Relaxed surfaces of TiTaSb (I4/mmm)

Miller indices refer to the conventional cell with roughly a = 4.1 Å, c = 14.4 Å. A slab's termination, or an adsorbate's site, needn't be the most stable one. Unless it was free, the lattice is the bulk crystal's, which may come from another functional.

A (001) slab (4 Sb, 4 Ta and 4 Ti atoms), relaxed in r2SCAN:
12
Lattice="4.0354 0 0 0 4.0354 0 0 0 26.5789" pbc="T T F"
Sb 2.018 2.018 7.499
Ti 0 0 7.628
Ta 2.018 0 9.726
Ta 0 2.018 9.726
Sb 2.018 2.018 11.833
Ti 0 0 11.94
Ti 2.018 2.018 14.639
Sb 0 0 14.745
Ta 2.018 0 16.853
Ta 0 2.018 16.853
Ti 2.018 2.018 18.951
Sb 0 0 19.08
